Relaxed structures: I-42d ZnGeAs2(110) on Pm-3m BaSnO3(110)

1 cell of ZnGeAs2(110) on 2 of BaSnO3(110), with [1-1-1] along [1-11]; the film is strained by +4.5% and +3.1% in the plane and −2.0% along its normal. The learned potential PET-MAD placed the film on the substrate, for up to three pairs of terminations. DFT then relaxed up to 6 Å on each side of the interface, with the rest of the substrate held and the rest of the film rigid, and the same atoms of each slab alone.

The interface (24 As, 14 Ba, 12 Ge, 42 O, 14 Sn and 12 Zn atoms), relaxed in r2SCAN+rVV10:
118
Lattice="4.1233 5.8312 0 -4.1233 5.8312 0 0 0 57.6" pbc="T T F"
O -2.061 4.471 7.099
O 2.063 4.471 7.099
Ba 0.001 5.684 8.107
Ba 0.001 11.515 8.107
O 0.001 2.621 8.251
Sn -2.06 2.974 8.348
Sn 2.063 2.974 8.348
O 0.001 8.452 8.251
O -2.061 7.136 9.546
O 2.062 7.136 9.546
O -2.065 4.23 9.919
O 2.058 4.23 9.919
O -0.001 0.017 11.178
Ba -0.003 2.889 11.229
Sn -2.062 5.826 11.182
O -0.001 5.848 11.178
Sn 2.061 5.826 11.182
Ba -0.002 8.72 11.229
O -2.062 4.373 12.651
O 2.062 4.373 12.651
O -2.062 7.289 12.651
O 2.062 7.289 12.651
Ba 0 0 14.109
Sn -2.062 2.916 14.109
O 0 2.916 14.109
Sn 2.062 2.916 14.109
Ba 0 5.831 14.109
O 0 8.747 14.109
O -2.062 4.373 15.567
O 2.062 4.373 15.567
O -2.062 7.289 15.567
O 2.062 7.289 15.567
O 0 0 17.024
Ba 0 2.916 17.024
Sn -2.062 5.831 17.024
O 0 5.831 17.024
Sn 2.062 5.831 17.024
Ba 0 8.747 17.024
O -2.062 4.373 18.482
O 2.062 4.373 18.482
O -2.062 7.289 18.482
O 2.062 7.289 18.482
Ba 0 0 19.94
Sn -2.062 2.916 19.94
O 0 2.916 19.94
Sn 2.062 2.916 19.94
Ba 0 5.831 19.94
O 0 8.747 19.94
O -2.062 4.373 21.398
O 2.062 4.373 21.398
O -2.062 7.289 21.398
O 2.062 7.289 21.398
Ba -0.005 2.911 22.802
Ba -0.013 8.734 22.817
O -0.012 0.03 22.85
Sn -2.071 5.822 22.85
O 0 5.841 22.878
Sn 2.058 5.82 22.871
O -2.121 4.284 24.17
O 2.088 4.316 24.269
O -2.074 7.092 24.491
O 2.058 7.109 24.521
O -0.013 2.901 25.507
O -0.022 8.624 25.607
Sn -2.071 2.949 25.663
Sn 2.03 2.893 25.707
Ba -0.019 5.724 25.898
Ba 0.009 11.522 25.871
O -2.061 4.36 27.045
O 2.117 4.287 27.207
As 0.186 1.938 28.56
As 0.08 7.823 28.67
Zn -1.869 3.39 28.776
Ge 2.104 3.365 28.828
Zn 0.121 0.571 30.566
As -1.95 4.965 30.637
As 2.172 5.01 30.631
Ge 0.098 6.388 30.634
As 0.091 2.036 32.568
Ge -1.964 3.457 32.573
Zn 2.159 3.465 32.561
As 0.101 7.878 32.597
Ge 0.101 0.543 34.535
As -1.964 4.949 34.534
As 2.161 4.955 34.53
Zn 0.097 6.381 34.532
As 0.102 2.038 36.493
Zn -1.961 3.461 36.493
Ge 2.163 3.462 36.489
As 0.098 7.865 36.492
Zn 0.097 0.55 38.45
As -1.962 4.955 38.448
As 2.16 4.949 38.452
Ge 0.101 6.375 38.452
As 0.098 2.034 40.41
Ge -1.96 3.462 40.407
Zn 2.162 3.461 40.41
As 0.102 7.87 40.411
Ge 0.101 0.543 42.37
As -1.964 4.949 42.37
As 2.161 4.955 42.366
Zn 0.097 6.381 42.367
As 0.102 2.038 44.328
Zn -1.961 3.461 44.328
Ge 2.163 3.462 44.324
As 0.098 7.865 44.328
Zn 0.112 0.546 46.284
As -1.962 4.933 46.271
As 2.156 4.947 46.303
Ge 0.086 6.376 46.289
As 0.084 7.885 48.248
As 0.133 2.073 48.266
Ge -1.955 3.443 48.258
Zn 2.183 3.533 48.345
Ge -0.001 0.132 49.694
Zn 0.192 5.989 49.768
As -2.026 4.833 50.28
As 2.225 4.822 50.472

The strained slab of I-42d ZnGeAs2(110) alone (24 As, 12 Ge and 12 Zn atoms), relaxed in r2SCAN+rVV10:
48
Lattice="4.1233 5.8312 0 -4.1233 5.8312 0 0 0 35.84" pbc="T T F"
As 0.13 1.889 6.876
As 0.003 7.74 7.094
Zn -1.908 3.023 7.606
Ge 2.017 3.048 7.657
Zn 0.109 0.602 9.009
As -2.005 4.941 9.102
As 2.157 4.991 9.071
Ge 0.059 6.342 9.1
As 0.048 2.015 11.051
Ge -2.012 3.444 11.069
Zn 2.141 3.435 11.059
As 0.069 7.834 11.074
Ge 0.06 0.524 13.023
As -2.004 4.93 13.023
As 2.121 4.936 13.019
Zn 0.057 6.362 13.021
As 0.062 2.019 14.982
Zn -2.002 3.442 14.981
Ge 2.123 3.442 14.978
As 0.058 7.846 14.981
Zn 0.057 0.53 16.938
As -2.002 4.936 16.937
As 2.119 4.93 16.941
Ge 0.06 6.356 16.941
As 0.058 2.015 18.899
Ge -2 3.442 18.895
Zn 2.122 3.442 18.899
As 0.062 7.85 18.899
Ge 0.06 0.524 20.859
As -2.004 4.93 20.858
As 2.121 4.936 20.855
Zn 0.057 6.362 20.856
As 0.062 2.019 22.817
Zn -2.002 3.442 22.817
Ge 2.123 3.442 22.813
As 0.058 7.846 22.817
Zn 0.071 0.527 24.772
As -2.003 4.913 24.76
As 2.115 4.928 24.792
Ge 0.046 6.357 24.777
Ge -1.995 3.424 26.747
As 0.043 7.866 26.737
As 0.093 2.054 26.754
Zn 2.143 3.514 26.834
Ge -0.042 0.113 28.183
Zn 0.152 5.97 28.257
As -2.066 4.814 28.768
As 2.184 4.803 28.961
